Relaxed point defects in MgHgSeS (R3m)

Each is one defect in a periodic cell, named by the atoms that it adds and removes. Nearby atoms may have rearranged, and its site needn't be the most stable one. Unless it was free, the lattice is the bulk crystal's, which may come from another functional.

Hg in place of one S atom (Hg13Mg12S11Se12, charge -2), loosely relaxed in r2SCAN+rVV10:
48
Lattice="-8.3446 2.4089 -6.807 -2.0862 -8.4311 -6.807 -10.4308 1.2044 6.807" pbc="T T T"
Hg -10.466 -3.644 -10.326
Se -8.064 -4.65 -9.782
Se -12.658 -4.739 -9.254
Hg -10.168 -5.856 -7.605
Mg -7.831 -4.512 -7.234
Mg -16.765 -4.8 -6.965
Mg -10.402 -1.205 -6.748
Mg -8.386 2.384 -6.719
Mg -12.655 -4.704 -6.607
S -16.599 -2.361 -6.419
S -14.731 -6.001 -6.167
S -6.178 -5.977 -6.2
S -8.264 -2.352 -6.193
S -12.488 -2.327 -6.046
S -10.441 1.2 -6.045
Hg -11.026 -6.41 -4.817
Hg -16.342 -2.201 -3.954
Hg -6.524 -6.115 -3.569
Hg -8.596 -2.566 -3.554
Hg -4.198 -2.433 -3.606
Hg -14.569 -6.081 -3.539
Hg -10.378 1.238 -3.452
Hg -6.29 1.199 -3.524
Hg -12.321 -2.463 -3.395
Hg -14.539 1.383 -3.401
Se -8.818 -7.035 -2.71
Se -10.503 -4.155 -2.719
Se -14.611 -3.598 -2.573
Se -6.286 -3.611 -2.605
Se -16.682 -0.006 -2.573
Se -2.107 -3.622 -2.511
Se -12.523 -0.016 -2.506
Se -4.192 -0.024 -2.511
Se -8.34 -0.137 -2.437
Mg -10.455 -3.708 -0.166
Mg -6.13 -3.546 -0.055
Mg -14.531 -3.597 0.003
Mg -16.638 0.057 0.004
Mg -12.484 0.012 0.06
Mg -4.16 0.025 0.058
Mg -8.319 -0.189 0.206
S -10.478 -1.348 0.634
S -14.576 -1.189 0.631
S -12.513 -4.836 0.673
S -16.698 2.425 0.671
S -6.17 -1.227 0.759
Hg -10.465 -1.128 3.262
Se -10.414 1.225 4.37

Hg in place of one S atom (Hg13Mg12S11Se12, charge -1, atomic moments summing to 0.4 μB), loosely relaxed in r2SCAN+rVV10:
48
Lattice="-8.3446 2.4089 -6.807 -2.0862 -8.4311 -6.807 -10.4308 1.2044 6.807" pbc="T T T"
Hg -10.454 -3.617 -10.345
Se -8.08 -4.664 -9.741
Se -12.647 -4.748 -9.293
Hg -10.169 -5.849 -7.654
Mg -7.828 -4.511 -7.183
Mg -16.769 -4.805 -6.959
Mg -10.414 -1.213 -6.747
Mg -8.397 2.378 -6.727
Mg -12.696 -4.718 -6.643
S -16.607 -2.364 -6.413
S -14.739 -6.013 -6.152
S -6.183 -5.992 -6.159
S -8.28 -2.35 -6.149
S -10.455 1.191 -6.061
S -12.492 -2.354 -6.049
Hg -11.02 -6.412 -4.813
Hg -16.365 -2.214 -3.951
Hg -4.158 -2.408 -3.634
Hg -14.56 -6.054 -3.529
Hg -6.525 -6.066 -3.54
Hg -8.535 -2.598 -3.523
Hg -10.389 1.233 -3.492
Hg -6.265 1.191 -3.541
Hg -12.32 -2.453 -3.397
Hg -14.53 1.387 -3.404
Se -8.79 -7.026 -2.718
Se -10.477 -4.125 -2.732
Se -14.612 -3.585 -2.569
Se -6.235 -3.591 -2.585
Se -16.668 -0.012 -2.567
Se -2.098 -3.615 -2.512
Se -8.346 -0.127 -2.475
Se -12.517 -0.008 -2.513
Se -4.182 -0.018 -2.512
Mg -10.462 -3.705 -0.163
Mg -14.538 -3.611 0.011
Mg -6.138 -3.549 -0.028
Mg -16.654 0.058 0.013
Mg -12.498 0.005 0.055
Mg -4.173 0.019 0.059
Mg -8.351 -0.214 0.171
S -14.591 -1.197 0.624
S -12.515 -4.845 0.672
S -10.493 -1.345 0.651
S -16.708 2.428 0.672
S -6.196 -1.217 0.755
Hg -10.434 -1.139 3.275
Se -10.414 1.222 4.358

Hg in place of one Se atom (Hg13Mg12S12Se11, charge +2), relaxed in r2SCAN+rVV10:
48
Lattice="-8.3446 2.4089 -6.807 -2.0862 -8.4311 -6.807 -10.4308 1.2044 6.807" pbc="T T T"
Hg -10.733 -3.363 -10.562
Se -12.347 -4.97 -9.355
Hg -8.335 -4.779 -9.201
Mg -2.113 -8.403 -6.802
Mg -16.664 -4.81 -6.837
Mg -12.469 -4.779 -6.764
Mg -4.202 -4.748 -6.794
Mg -10.453 -1.213 -6.796
S -10.469 1.228 -6.287
S -14.572 -5.98 -6.225
S -16.717 -2.388 -6.249
S -12.55 -2.38 -6.204
S -10.392 -5.964 -6.103
S -6.225 -5.996 -6.086
Mg -8.302 -4.751 -6.112
S -8.344 -2.329 -6.101
Hg -16.404 -2.27 -3.795
Hg -6.219 0.881 -3.76
Hg -10.673 1.114 -3.82
Hg -14.508 -6.056 -3.717
Hg -12.581 -2.423 -3.662
Hg -14.713 1.173 -3.67
Hg -4.187 -2.378 -3.614
Hg -10.342 -5.941 -3.494
Hg -8.325 -2.157 -3.474
Hg -6.082 -6.091 -3.447
Se -8.286 -7.273 -2.597
Se -14.661 -3.672 -2.56
Se -6.294 -3.599 -2.634
Se -10.439 -3.498 -2.598
Se -2.032 -3.539 -2.565
Se -16.805 -0.036 -2.575
Se -12.619 -0.016 -2.58
Se -4.122 0.068 -2.558
Se -8.425 0.281 -2.565
Mg -6.265 -3.577 -0.07
Mg -10.444 -3.54 -0.03
Mg -16.683 0.011 -0.002
Mg -12.513 0.047 -0.003
Mg -8.321 0.079 0.023
Mg -4.231 0.055 0.019
S -12.515 -4.778 0.59
S -14.592 -1.15 0.637
S -6.288 -1.188 0.598
S -10.415 -1.139 0.564
S -16.69 2.454 0.588
Hg -10.415 -1.095 3.068
Se -10.384 1.237 4.243

Hg in place of one Se atom (Hg13Mg12S12Se11, charge -2), loosely relaxed in r2SCAN+rVV10:
48
Lattice="-8.3446 2.4089 -6.807 -2.0862 -8.4311 -6.807 -10.4308 1.2044 6.807" pbc="T T T"
Hg -7.737 -6.867 -10.66
Hg -9.802 -3.26 -10.688
Se -12.044 -4.698 -9.346
Hg -8.552 -4.917 -8.646
Mg -16.707 -4.906 -6.943
Mg -12.482 -4.827 -6.783
Mg -10.458 -1.197 -6.775
S -16.702 -2.419 -6.666
S -14.6 -6.015 -6.174
S -12.553 -2.405 -6.169
Mg -8.415 -4.86 -6.062
S -10.439 1.198 -6.067
S -6.237 -6.072 -6.035
S -8.374 -2.366 -6.035
S -10.541 -6.089 -5.866
Hg -17.662 -2.984 -4.33
Hg -4.236 -2.445 -3.805
Hg -12.805 -2.448 -3.557
Hg -14.78 0.969 -3.554
Hg -14.554 -5.878 -3.517
Hg -10.296 1.282 -3.473
Hg -5.907 -6.167 -3.441
Hg -8.292 -2.041 -3.443
Hg -10.311 -5.958 -3.218
Se -15.075 -3.434 -2.79
Se -16.77 -0.499 -2.785
Se -8.191 -7.392 -2.708
Se -6.306 -3.644 -2.691
Se -10.494 -3.404 -2.711
Se -12.451 0.034 -2.587
Se -2.158 -3.45 -2.54
Se -4.058 -0.147 -2.537
Se -8.007 0.341 -2.537
Mg -14.734 -3.627 -0.22
Mg -16.764 -0.1 -0.217
Mg -10.514 -3.589 -0.138
Mg -6.234 -3.602 -0.116
Mg -12.488 0.014 -0.009
Mg -8.334 0.03 0.028
Mg -4.178 -0.031 0.034
Mg -0.042 -0.024 -0.025
S -12.651 -4.789 0.298
S -16.73 2.284 0.312
S -14.623 -1.215 0.476
S -10.422 -1.21 0.634
S -6.272 -1.242 0.64
Hg -10.288 -1.241 3.292
Se -10.441 1.195 4.21

Hg in place of one Se atom (Hg13Mg12S12Se11, charge -1, atomic moments summing to 0.6 μB), relaxed in r2SCAN+rVV10:
48
Lattice="-8.3446 2.4089 -6.807 -2.0862 -8.4311 -6.807 -10.4308 1.2044 6.807" pbc="T T T"
Hg -9.965 -3.406 -10.731
Se -12.072 -4.79 -9.371
Hg -8.626 -4.933 -8.567
Mg -16.663 -4.874 -6.977
Mg -12.459 -4.837 -6.777
Mg -10.437 -1.232 -6.798
S -16.706 -2.419 -6.581
S -14.582 -6.005 -6.183
S -12.546 -2.413 -6.2
S -10.456 1.188 -6.154
S -6.217 -6.055 -6.037
Mg -8.394 -4.843 -5.982
S -8.347 -2.352 -6.024
S -10.526 -6.08 -5.843
Hg -17.631 -2.974 -4.187
Hg -5.847 1.521 -3.904
Hg -4.17 -2.41 -3.704
Hg -12.821 -2.457 -3.617
Hg -14.799 0.95 -3.615
Hg -10.416 1.212 -3.575
Hg -14.519 -5.869 -3.55
Hg -5.9 -6.144 -3.448
Hg -8.255 -2.03 -3.439
Hg -10.274 -5.935 -3.204
Se -16.782 -0.503 -2.751
Se -8.178 -7.408 -2.727
Se -6.283 -3.633 -2.68
Se -15.066 -3.449 -2.747
Se -10.49 -3.381 -2.731
Se -2.066 -3.558 -2.579
Se -12.507 0.002 -2.583
Se -4.12 -0.016 -2.58
Se -8.093 0.382 -2.561
Mg -14.706 -3.598 -0.173
Mg -10.459 -3.561 -0.176
Mg -16.724 -0.105 -0.176
Mg -6.248 -3.61 -0.108
Mg -12.48 0.019 0.008
Mg -4.199 0.002 0.007
Mg -0.037 -0.033 -0.038
Mg -8.329 0.058 0.031
S -12.589 -4.789 0.324
S -16.696 2.318 0.329
S -14.594 -1.205 0.541
S -10.403 -1.196 0.623
S -6.275 -1.233 0.608
Hg -10.245 -1.207 3.259
Se -10.424 1.208 4.212

One Mg vacancy (Hg24Mg23S24Se24, charge -2), relaxed in r2SCAN+rVV10:
95
Lattice="12.5169 7.2266 0 12.5169 -7.2266 0 -4.1723 4.8178 -13.6141" pbc="T T T"
S 8.342 0.115 -13.133
S -1.996 3.562 -13.134
S 18.658 3.55 -13.124
S 4.157 0.007 -13.015
S 12.517 0.007 -13.014
S 2.109 3.609 -13.006
S 6.239 3.64 -13.002
S 10.435 3.644 -13.005
S 14.561 3.61 -13.002
S 4.144 7.201 -13.001
S 8.337 7.221 -13.017
S 12.525 7.207 -13.005
Hg 8.363 -0.04 -10.705
Hg -2.115 3.653 -10.706
Hg 18.856 3.654 -10.698
Hg 4.239 -0.034 -10.456
Hg 12.461 -0.02 -10.453
Hg 8.349 7.31 -10.458
Hg 2.056 3.594 -10.443
Hg 6.292 3.599 -10.437
Hg 10.392 3.605 -10.442
Hg 14.643 3.587 -10.438
Hg 4.172 7.287 -10.434
Hg 12.527 7.277 -10.44
Se 6.328 -1.228 -9.427
Se 10.376 -1.233 -9.422
Se 8.345 2.341 -9.391
Se 4.168 2.401 -9.396
Se 12.516 2.414 -9.396
Se -0.064 2.454 -9.389
Se 16.767 2.464 -9.394
Se 2.082 6.033 -9.411
Se 6.27 6.034 -9.412
Se 10.426 6.034 -9.407
Se 14.612 6.03 -9.408
Se 8.361 9.712 -9.414
Mg 6.25 -1.205 -6.866
Mg 10.428 -1.215 -6.86
Mg 14.592 -1.21 -6.845
Mg -0.004 2.411 -6.833
Mg 4.162 2.407 -6.826
Mg 8.347 2.422 -6.837
Mg 12.514 2.416 -6.826
Mg 16.68 2.423 -6.842
Mg 20.862 2.417 -6.848
Mg 6.27 6.024 -6.846
Mg 10.426 6.025 -6.841
Mg 14.599 6.029 -6.842
S 8.334 -2.401 -6.216
S 12.512 -2.406 -6.196
S 2.076 1.205 -6.184
S 6.259 1.208 -6.226
S 10.43 1.196 -6.225
S 14.6 1.199 -6.221
S 18.769 1.211 -6.227
S 4.177 4.826 -6.226
S 8.345 4.822 -6.19
S 12.513 4.826 -6.191
S 16.683 4.828 -6.2
S 10.425 8.431 -6.193
Hg 8.35 -2.417 -3.657
Hg 16.683 -2.419 -3.662
Hg 6.245 1.202 -3.666
Hg 10.439 1.216 -3.664
Hg 14.596 1.215 -3.657
Hg 18.79 1.208 -3.667
Hg 12.506 -2.457 -3.605
Hg 1.873 1.086 -3.615
Hg 23.149 1.079 -3.633
Hg 8.384 4.844 -3.595
Hg 16.645 4.848 -3.61
Hg 12.515 5.06 -3.624
Se 10.397 -3.662 -2.621
Se 14.627 -3.652 -2.625
Se 8.344 0.005 -2.604
Se 12.515 -0.019 -2.595
Se 16.69 0.001 -2.606
Se 20.881 0.05 -2.617
Se 4.145 0.05 -2.622
Se 6.27 3.621 -2.596
Se 10.481 3.611 -2.62
Se 14.548 3.615 -2.626
Se 18.753 3.625 -2.599
Se 12.506 7.228 -2.235
Mg 10.44 -3.595 -0.032
Mg 14.583 -3.59 -0.036
Mg 4.175 -0.019 -0.033
Mg 8.338 0 -0.021
Mg 12.508 0.001 -0.014
Mg 16.68 0.004 -0.022
Mg 20.84 -0.022 -0.026
Mg 6.252 3.615 -0.014
Mg 10.395 3.613 -0.03
Mg 14.618 3.621 -0.035
Mg 18.767 3.614 -0.018
